Relaxed structures from a DFT study of a free-standing (101) film of 8 cation layers cut from polar orthorhombic (Pca21) Hf0.5Zr0.5O2; polar axis c, Hf and Zr in alternate planes, at +3% biaxial strain, with 1 × (OH⁻ added on the positive face and H⁺ added on the negative face) per 39 Å² cell

They can include metastable forms, forms that only their symmetry keeps from distorting, and reference structures, such as a clean host or a free molecule. Many lattices were held, and may come from another functional. Learned potentials proposed many of the starting structures, and made any amorphous part.

A film (2 H, 8 Hf, 33 O and 8 Zr atoms), relaxed in r2SCAN+rVV10:
51
Lattice="5.1898 0 0 0 7.5233 0 0 0 29.7" pbc="T T F"
H 0.446 1.178 7.021
O 0.601 0.434 7.601
O 4.712 3.17 9.113
O 2.466 5.887 9.29
Hf 1.345 0.143 9.364
O 2.166 2.164 9.393
Zr 1.101 4.184 9.643
O 0.046 6.06 9.789
Zr 3.756 2.275 10.651
O 0.229 1.017 10.906
Hf 3.682 5.855 11.014
O 2.724 0.189 11.071
O 2.591 4.064 11.111
O 5.179 4.04 11.496
Zr 1.301 0.37 12.66
O 2.803 2.147 12.726
O 4.826 6.678 12.699
Hf 1.473 3.817 12.933
O 2.398 5.779 12.886
O 0.338 2.094 13.52
Zr 3.851 5.949 14.412
O 2.414 0.248 14.499
O 0.336 4.737 14.483
Hf 3.779 1.899 14.607
O 2.779 3.807 14.672
O 4.871 0.137 15.279
Zr 1.347 3.998 16.237
O 4.854 2.809 16.256
O 2.754 5.837 16.257
O 2.436 1.865 16.421
Hf 1.403 7.503 16.405
O 0.319 5.716 17.075
Zr 3.869 2.074 17.947
O 0.343 0.859 18.042
O 2.461 3.901 18.028
Hf 3.774 5.546 18.155
O 2.767 7.431 18.193
O 4.893 3.766 18.865
Zr 1.375 0.057 19.754
O 2.686 1.948 19.755
O 4.801 6.453 19.834
O 2.391 5.505 19.961
Hf 1.348 3.66 20.109
O 0.277 1.781 20.662
O 2.428 0.072 21.541
Hf 3.686 1.686 21.505
Zr 3.871 5.634 21.47
O 0.302 4.563 21.585
O 2.955 3.546 21.776
O 4.64 7.408 22.56
H 0.412 7.422 22.679

A film (2 H, 8 Hf, 33 O and 8 Zr atoms), relaxed in r2SCAN+rVV10:
51
Lattice="5.1898 0 0 0 7.5233 0 0 0 31.4" pbc="T T F"
H 0.507 1.176 7.017
O 0.642 0.438 7.61
O 4.717 3.179 9.133
O 2.472 5.898 9.314
Hf 1.352 0.152 9.387
O 2.168 2.181 9.419
Zr 1.108 4.191 9.664
O 0.05 6.074 9.811
Zr 3.762 2.289 10.675
O 0.233 1.029 10.929
Hf 3.688 5.87 11.037
O 2.73 0.204 11.09
O 2.597 4.078 11.136
O 5.183 4.05 11.515
Zr 1.304 0.385 12.682
O 4.825 6.694 12.727
O 2.803 2.16 12.75
O 2.394 5.796 12.908
Hf 1.473 3.829 12.954
O 0.339 2.106 13.548
Zr 3.844 5.96 14.435
O 2.411 0.264 14.524
O 0.324 4.738 14.495
Hf 3.778 1.916 14.638
O 2.779 3.827 14.691
O 4.862 0.154 15.312
Zr 1.332 3.997 16.249
O 4.836 2.812 16.302
O 2.737 5.861 16.277
Hf 1.393 0.001 16.427
O 2.409 1.889 16.432
O 0.304 5.717 17.071
Zr 3.813 2.069 17.997
O 2.437 3.916 18.036
O 0.367 0.871 18.102
Hf 3.776 5.568 18.146
O 2.81 7.497 18.195
O 4.819 3.763 18.916
Zr 1.422 0.132 19.776
O 2.635 1.99 19.799
O 4.847 6.429 19.819
O 2.304 5.59 19.886
Hf 1.308 3.683 20.114
O 0.321 1.727 20.78
Zr 3.769 5.591 21.356
O 2.905 0.026 21.59
O 0.226 4.54 21.61
Hf 3.753 1.898 21.688
O 2.836 3.74 21.657
O 4.208 1.789 23.569
H 4.505 2.185 24.383

A film (2 H, 8 Hf, 33 O and 8 Zr atoms), relaxed in r2SCAN+rVV10:
51
Lattice="5.1898 0 0 0 7.5233 0 0 0 31.1" pbc="T T F"
H 0.422 1.207 6.986
O 0.592 0.45 7.545
O 4.712 3.174 9.051
O 2.466 5.898 9.229
Hf 1.344 0.15 9.304
O 2.165 2.172 9.335
Zr 1.099 4.191 9.582
O 0.046 6.066 9.73
Zr 3.756 2.283 10.592
O 0.225 1.021 10.845
O 2.722 0.198 11.013
O 2.589 4.075 11.05
Hf 3.681 5.865 10.954
O 5.177 4.046 11.434
Zr 1.297 0.379 12.599
O 4.821 6.685 12.643
O 2.799 2.162 12.664
O 2.391 5.787 12.828
Hf 1.468 3.826 12.872
O 0.334 2.099 13.453
O 2.414 0.26 14.436
O 0.319 4.733 14.417
Zr 3.842 5.957 14.353
Hf 3.776 1.908 14.544
O 2.771 3.823 14.619
O 4.873 0.146 15.217
O 4.851 2.775 16.189
Zr 1.323 3.992 16.174
O 2.747 5.878 16.21
Hf 1.392 0.004 16.347
O 2.417 1.879 16.35
O 0.306 5.728 16.981
Zr 3.831 2.06 17.894
O 2.453 3.923 17.936
O 0.379 0.852 18.017
Hf 3.79 5.568 18.061
O 2.847 7.522 18.156
O 4.859 3.754 18.704
Zr 1.447 0.166 19.734
O 2.69 2.088 19.758
O 2.269 5.588 19.783
O 4.882 6.335 19.828
Hf 1.255 3.642 20
O 0.329 1.711 20.609
Zr 3.613 5.673 21.271
O 5.008 4.099 21.443
O 2.856 0.067 21.457
Hf 3.831 2.278 21.578
O 2.527 3.895 21.675
O 4.071 1.844 23.46
H 3.532 1.403 24.114
